Relaxed structures: P6/mmm TiB2(10-11) on Pm-3m Ni3Ge(111)

5 cells of TiB2(10-11) on 3 of Ni3Ge(111), with [4-51-3] along [1-21]; the film is strained by +4.0% and −1.2% in the plane and −0.1% along its normal. The learned potential PET-MAD placed the film on the substrate, for up to three pairs of terminations. DFT then relaxed up to 6 Å on each side of the interface, with the rest of the substrate held and the rest of the film rigid, and the same atoms of each slab alone.

The interface (60 B, 18 Ge, 54 Ni and 30 Ti atoms), relaxed in r2SCAN+rVV10:
162
Lattice="0 8.6298 0 -7.4736 -4.3149 0 0 0 35.84" pbc="T T F"
Ge -4.984 -2.873 6.597
Ge -2.493 1.442 6.597
Ge -0.002 5.757 6.597
Ni -7.472 -2.869 6.707
Ni -6.226 -0.717 6.706
Ni -3.729 -0.719 6.712
Ni -1.244 -0.717 6.706
Ni -4.981 1.445 6.707
Ni -6.22 3.596 6.712
Ni -3.735 3.598 6.706
Ni -1.238 3.596 6.712
Ni -2.49 5.76 6.707
Ni -6.227 -3.588 8.698
Ge -7.471 -1.437 8.688
Ni -4.983 -1.443 8.697
Ge -2.489 -1.437 8.688
Ni -6.24 0.725 8.694
Ni -3.736 0.727 8.698
Ni -1.257 0.724 8.694
Ge -4.98 2.878 8.688
Ni -2.492 2.872 8.697
Ni -3.749 5.039 8.694
Ni -1.244 5.042 8.698
Ni -0.001 7.187 8.697
Ni -6.228 -2.156 10.717
Ni -3.738 -2.159 10.714
Ge -4.982 0.002 10.722
Ni -2.493 0.001 10.715
Ge 0 0.002 10.722
Ni -6.229 2.156 10.714
Ni -3.737 2.159 10.717
Ni -1.247 2.156 10.714
Ni -4.984 4.316 10.715
Ge -2.491 4.317 10.722
Ni -0.002 4.316 10.715
Ni -1.245 6.474 10.717
Ni -7.471 -2.871 12.733
Ge -7.471 1.407 12.702
Ge -2.503 1.444 12.719
Ni -6.218 3.587 12.702
Ge -4.954 5.765 12.701
Ni -1.251 7.906 12.733
Ni -6.224 -0.722 12.796
Ni -3.741 -0.721 12.764
Ni -4.998 1.439 12.782
Ni -3.747 3.611 12.781
Ni -1.248 3.598 12.764
Ni -2.485 5.751 12.798
Ni -1.237 0.713 14.736
Ni -7.418 2.814 14.668
Ni -6.147 5.011 14.669
Ni -4.979 -1.475 14.835
Ge -2.509 -1.423 14.797
Ni -3.729 0.727 14.771
Ge -4.984 2.875 14.849
Ni -2.501 2.862 14.769
Ge -0.024 2.881 14.791
Ni -1.216 5.043 14.836
Ni -6.231 0.71 14.889
Ni -3.732 5.04 14.891
Ge -7.334 4.231 16.479
Ge -5.042 -0.101 16.733
Ge -2.441 4.41 16.736
Ni -6.377 -2.342 16.796
Ni -2.493 0.099 16.824
Ni -1.335 2.115 16.816
Ni -3.759 2.163 16.833
Ni -1.161 6.686 16.798
Ni -3.685 -2.031 17.075
Ni -0.087 4.207 17.061
Ni -6.229 2.018 17.218
Ni -4.871 4.374 17.221
B -1.823 -0.767 18.557
B -6.273 0.227 18.644
B -0.264 1.933 18.557
B -4.784 2.747 18.573
B -3.348 5.295 18.645
Ti -5.429 -2.05 19.002
Ti -3.923 0.522 18.991
Ti -2.428 3.111 18.99
Ti -6.927 3.981 19.007
Ti -0.955 5.7 19.001
B -1.551 0.877 19.114
B -0.047 3.508 19.246
B -3.077 -1.739 19.251
B -6.034 1.773 19.309
B -4.567 4.314 19.311
B -4.037 -1.148 20.629
B -2.521 1.438 20.586
B -7.026 2.318 20.645
B -1.039 4.043 20.627
B -5.536 4.9 20.646
Ti -1.674 -0.783 20.921
Ti -0.174 1.815 20.921
Ti -4.66 2.673 20.946
Ti -6.152 0.092 20.957
Ti -3.17 5.255 20.958
B -5.283 -2.145 21.311
B -3.77 0.437 21.29
B -2.278 3.02 21.289
B -6.788 3.901 21.305
B -0.798 5.621 21.31
B -6.257 -1.584 22.655
B -0.279 0.144 22.655
B -4.753 1.003 22.651
B -3.26 3.588 22.65
B -1.772 6.184 22.655
Ti -3.886 -1.225 22.984
Ti -2.389 1.361 22.974
Ti -6.878 2.229 22.989
Ti -0.897 3.951 22.984
Ti -5.385 4.816 22.99
B -1.512 -0.871 23.323
B -5.996 -0.008 23.323
B -0.017 1.718 23.323
B -4.502 2.581 23.323
B -3.007 5.17 23.323
B -2.504 -0.298 24.672
B -6.988 0.565 24.672
B -1.009 2.291 24.672
B -5.493 3.153 24.672
B -3.998 5.743 24.672
Ti -6.116 -1.664 25.013
Ti -0.137 0.062 25.013
Ti -4.621 0.925 25.013
Ti -3.126 3.514 25.013
Ti -1.632 6.103 25.013
B -3.751 -1.303 25.335
B -2.256 1.286 25.335
B -6.741 2.149 25.335
B -0.762 3.875 25.335
B -5.246 4.738 25.335
B -6.222 -3.329 26.703
B -4.728 -0.74 26.703
B -3.233 1.849 26.703
B -1.738 4.438 26.703
B -0.243 7.027 26.703
Ti -2.36 -0.381 27.009
Ti -6.844 0.482 27.009
Ti -0.865 2.208 27.009
Ti -5.349 3.071 27.009
Ti -3.855 5.66 27.009
B -5.975 -1.744 27.379
B -4.481 0.845 27.379
B -2.986 3.433 27.379
B -7.47 4.296 27.379
B -1.491 6.022 27.379
B -6.949 -1.181 28.835
B -0.97 0.545 28.835
B -5.455 1.408 28.835
B -3.96 3.997 28.835
B -2.465 6.586 28.835
Ti -6.022 -3.443 29.008
Ti -4.528 -0.854 29.008
Ti -3.033 1.735 29.008
Ti -1.538 4.324 29.008
Ti -0.044 6.912 29.008
B -2.293 -0.417 29.297
B -6.777 0.446 29.297
B -0.798 2.172 29.297
B -5.283 3.035 29.297
B -3.788 5.624 29.297

The strained slab of P6/mmm TiB2(10-11) alone (60 B and 30 Ti atoms), relaxed in r2SCAN+rVV10:
90
Lattice="0 8.6298 0 -7.4736 -4.3149 0 0 0 24" pbc="T T F"
B -1.722 -0.754 6.697
B -6.207 0.11 6.697
B -0.228 1.835 6.697
B -4.712 2.698 6.697
B -3.217 5.287 6.697
Ti -5.48 -2.036 6.97
Ti -3.985 0.553 6.97
Ti -2.49 3.142 6.969
Ti -6.974 4.005 6.97
Ti -0.996 5.73 6.97
B -3.044 -1.716 7.176
B -1.55 0.872 7.175
B -6.034 1.735 7.176
B -0.054 3.462 7.175
B -4.539 4.324 7.175
B -4.044 -1.139 8.595
B -2.549 1.45 8.595
B -7.033 2.313 8.595
B -1.054 4.038 8.595
B -5.538 4.902 8.595
Ti -1.683 -0.776 8.988
Ti -6.167 0.086 8.988
Ti -0.188 1.812 8.988
Ti -4.673 2.675 8.988
Ti -3.178 5.264 8.988
B -5.288 -2.147 9.286
B -3.793 0.442 9.286
B -2.299 3.031 9.286
B -6.783 3.894 9.286
B -0.804 5.62 9.286
B -6.261 -1.585 10.657
B -0.281 0.141 10.657
B -4.766 1.003 10.657
B -3.271 3.592 10.657
B -1.776 6.181 10.657
Ti -3.902 -1.221 10.983
Ti -2.407 1.368 10.983
Ti -6.891 2.231 10.983
Ti -0.912 3.957 10.983
Ti -5.397 4.82 10.983
B -1.522 -0.869 11.326
B -6.006 -0.007 11.326
B -0.027 1.72 11.326
B -4.511 2.582 11.326
B -3.017 5.171 11.326
B -2.513 -0.297 12.675
B -6.998 0.566 12.675
B -1.019 2.292 12.675
B -5.503 3.155 12.675
B -4.008 5.744 12.675
Ti -6.126 -1.663 13.016
Ti -0.147 0.063 13.016
Ti -4.631 0.926 13.016
Ti -3.136 3.515 13.016
Ti -1.641 6.104 13.016
B -3.761 -1.302 13.338
B -2.266 1.287 13.338
B -6.75 2.15 13.338
B -0.771 3.876 13.338
B -5.256 4.739 13.338
B -6.232 -3.328 14.706
B -4.737 -0.739 14.706
B -3.243 1.85 14.706
B -1.748 4.439 14.706
B -0.253 7.028 14.706
Ti -2.37 -0.38 15.012
Ti -6.854 0.483 15.012
Ti -0.875 2.209 15.012
Ti -5.359 3.072 15.012
Ti -3.865 5.661 15.012
B -5.985 -1.743 15.382
B -4.49 0.846 15.382
B -2.996 3.435 15.382
B -1.501 6.024 15.382
B -0.006 8.613 15.382
B -6.959 -1.18 16.838
B -0.98 0.546 16.838
B -5.464 1.409 16.838
B -3.97 3.998 16.838
B -2.475 6.587 16.838
Ti -6.032 -3.442 17.011
Ti -4.538 -0.853 17.011
Ti -3.043 1.736 17.011
Ti -1.548 4.325 17.011
Ti -0.053 6.914 17.011
B -2.303 -0.416 17.3
B -6.787 0.447 17.3
B -0.808 2.173 17.3
B -5.293 3.036 17.3
B -3.798 5.625 17.3
